Relaxed structures: Pm-3m CsPbBr3(110) on P63/mmc MoSe2(0001)

2 cells of CsPbBr3(110) on 10 of MoSe2(0001), with [001] along [1-100]; the film is strained by −0.5% and −2.5% in the plane and +1.2% along its normal. The learned potential PET-MAD placed the film on the substrate, for up to three pairs of terminations. DFT then relaxed up to 6 Å on each side of the interface, with the rest of the substrate held and the rest of the film rigid, and the same atoms of each slab alone.

The interface (30 Br, 10 Cs, 40 Mo, 10 Pb and 80 Se atoms), relaxed in r2SCAN+rVV10:
170
Lattice="0 5.733 0 -16.5498 0 0 0 0 60.48" pbc="T T F"
Se -14.89 0.955 7.638
Se -11.58 0.955 7.638
Se -8.27 0.955 7.638
Se -4.96 0.955 7.638
Se -1.65 0.955 7.638
Se -16.545 3.822 7.638
Se -13.235 3.822 7.638
Se -9.925 3.822 7.638
Se -6.615 3.822 7.638
Se -3.305 3.822 7.638
Mo -16.547 1.91 9.293
Mo -13.237 1.91 9.293
Mo -9.927 1.91 9.293
Mo -6.617 1.91 9.293
Mo -3.307 1.91 9.293
Mo -14.892 4.777 9.293
Mo -11.582 4.777 9.293
Mo -8.272 4.777 9.293
Mo -4.962 4.777 9.293
Mo -1.652 4.777 9.293
Se -14.892 0.954 10.941
Se -11.582 0.954 10.941
Se -8.273 0.954 10.941
Se -4.963 0.954 10.941
Se -1.653 0.954 10.941
Se -16.547 3.821 10.941
Se -13.237 3.821 10.941
Se -9.928 3.821 10.941
Se -6.617 3.821 10.941
Se -3.308 3.821 10.941
Se -13.24 1.911 14.226
Se -9.93 1.911 14.226
Se -6.62 1.911 14.226
Se -3.31 1.911 14.226
Se 0 1.911 14.226
Se -14.895 4.777 14.226
Se -11.585 4.777 14.226
Se -8.275 4.777 14.226
Se -4.965 4.777 14.226
Se -1.655 4.777 14.226
Mo -14.895 0.956 15.886
Mo -11.585 0.956 15.886
Mo -8.275 0.956 15.886
Mo -4.965 0.956 15.886
Mo -1.655 0.956 15.886
Mo -13.24 3.822 15.886
Mo -9.93 3.822 15.886
Mo -6.62 3.822 15.886
Mo -3.31 3.822 15.886
Mo 0 3.822 15.886
Se -13.24 1.911 17.545
Se -9.93 1.911 17.545
Se -6.62 1.911 17.545
Se -3.31 1.911 17.545
Se 0 1.911 17.545
Se -14.895 4.777 17.545
Se -11.585 4.777 17.545
Se -8.275 4.777 17.545
Se -4.965 4.777 17.545
Se -1.655 4.777 17.545
Se -14.895 0.956 20.789
Se -11.585 0.956 20.789
Se -8.275 0.956 20.789
Se -4.965 0.956 20.789
Se -1.655 0.956 20.789
Se -13.24 3.822 20.789
Se -9.93 3.822 20.789
Se -6.62 3.822 20.789
Se -3.31 3.822 20.789
Se 0 3.822 20.789
Mo -13.24 1.911 22.449
Mo -9.93 1.911 22.449
Mo -6.62 1.911 22.449
Mo -3.31 1.911 22.449
Mo 0 1.911 22.449
Mo -14.895 4.777 22.449
Mo -11.585 4.777 22.449
Mo -8.275 4.777 22.449
Mo -4.965 4.777 22.449
Mo -1.655 4.777 22.449
Se -14.895 0.956 24.108
Se -11.585 0.956 24.108
Se -8.275 0.956 24.108
Se -4.965 0.956 24.108
Se -1.655 0.956 24.108
Se -13.24 3.822 24.108
Se -9.93 3.822 24.108
Se -6.62 3.822 24.108
Se -3.31 3.822 24.108
Se 0 3.822 24.108
Se -13.245 1.87 27.382
Se -9.936 1.879 27.391
Se -6.627 1.886 27.383
Se -3.317 1.879 27.385
Se -0.006 1.869 27.38
Se -14.901 4.74 27.373
Se -11.588 4.746 27.384
Se -1.663 4.745 27.38
Se -8.287 4.755 27.384
Se -4.968 4.754 27.38
Mo -14.902 0.915 29.043
Mo -11.592 0.92 29.046
Mo -8.279 0.93 29.048
Mo -4.972 0.929 29.045
Mo -1.661 0.921 29.041
Mo -13.246 3.784 29.03
Mo -9.937 3.79 29.044
Mo -6.627 3.804 29.034
Mo -3.315 3.79 29.038
Mo -0.006 3.782 29.03
Se -13.247 1.879 30.696
Se -9.937 1.879 30.708
Se -6.624 1.907 30.687
Se -3.316 1.881 30.703
Se -0.007 1.875 30.697
Se -14.904 4.723 30.678
Se -11.596 4.741 30.703
Se -8.287 4.747 30.699
Se -4.963 4.745 30.692
Se -1.656 4.742 30.697
Br -6.506 0.222 33.655
Br -14.767 0.513 33.722
Pb -9.185 0.333 34.514
Pb -0.916 0.372 34.54
Br -1.344 3.216 34.839
Br -9.529 3.219 34.868
Cs -13.335 3.335 35.148
Cs -5.153 3.121 35.171
Br -3.436 0.295 36.643
Br -11.675 0.416 36.665
Br -16.291 0.323 37.119
Br -7.981 0.363 37.084
Pb -13.755 0.346 38.816
Pb -5.48 0.346 38.816
Br -13.755 3.212 38.816
Cs -9.617 3.212 38.816
Br -5.48 3.212 38.816
Cs -1.342 3.212 38.816
Br -15.823 0.346 40.921
Br -11.686 0.346 40.921
Br -7.548 0.346 40.921
Br -3.411 0.346 40.921
Pb -9.617 0.346 43.026
Pb -1.342 0.346 43.026
Cs -13.755 3.212 43.026
Br -9.617 3.212 43.026
Cs -5.48 3.212 43.026
Br -1.342 3.212 43.026
Br -15.823 0.346 45.131
Br -11.686 0.346 45.131
Br -7.548 0.346 45.131
Br -3.411 0.346 45.131
Pb -13.755 0.346 47.236
Pb -5.48 0.346 47.236
Br -13.755 3.212 47.236
Cs -9.617 3.212 47.236
Br -5.48 3.212 47.236
Cs -1.342 3.212 47.236
Br -16.204 0.345 49.063
Br -7.929 0.345 49.063
Br -11.825 0.343 49.473
Br -3.55 0.343 49.473
Cs -13.754 3.212 50.938
Cs -5.479 3.212 50.938
Br -9.6 3.208 51.121
Br -1.325 3.208 51.121
Pb -9.236 0.343 51.59
Pb -0.961 0.343 51.59
Br -15.004 0.344 52.822
Br -6.729 0.344 52.822

The strained slab of Pm-3m CsPbBr3(110) alone (30 Br, 10 Cs and 10 Pb atoms), relaxed in r2SCAN+rVV10:
50
Lattice="0 5.733 0 -16.5498 0 0 0 0 33.6" pbc="T T F"
Br -15.011 0.327 7.007
Br -6.747 0.335 7.003
Pb -9.254 0.333 8.242
Pb -0.969 0.331 8.236
Br -9.615 3.197 8.716
Br -1.336 3.201 8.708
Cs -13.765 3.196 8.891
Cs -5.493 3.203 8.887
Br -11.842 0.328 10.343
Br -3.569 0.334 10.344
Br -16.216 0.337 10.768
Br -7.943 0.333 10.77
Pb -13.762 0.335 12.591
Pb -5.487 0.335 12.591
Br -13.762 3.201 12.591
Cs -9.624 3.201 12.591
Br -5.487 3.201 12.591
Cs -1.349 3.201 12.591
Br -15.83 0.335 14.696
Br -11.693 0.335 14.696
Br -7.556 0.335 14.696
Br -3.418 0.335 14.696
Pb -9.624 0.335 16.801
Pb -1.349 0.335 16.801
Cs -13.762 3.201 16.801
Br -9.624 3.201 16.801
Cs -5.487 3.201 16.801
Br -1.349 3.201 16.801
Br -15.83 0.335 18.906
Br -11.693 0.335 18.906
Br -7.556 0.335 18.906
Br -3.418 0.335 18.906
Pb -13.762 0.335 21.011
Pb -5.487 0.335 21.011
Br -13.762 3.201 21.011
Cs -9.624 3.201 21.011
Br -5.487 3.201 21.011
Cs -1.349 3.201 21.011
Br -16.211 0.334 22.838
Br -7.936 0.334 22.838
Br -11.832 0.332 23.248
Br -3.557 0.332 23.248
Cs -13.761 3.201 24.713
Cs -5.486 3.201 24.713
Br -9.607 3.197 24.896
Br -1.332 3.197 24.896
Pb -9.243 0.331 25.365
Pb -0.968 0.331 25.365
Br -15.011 0.332 26.597
Br -6.736 0.332 26.597
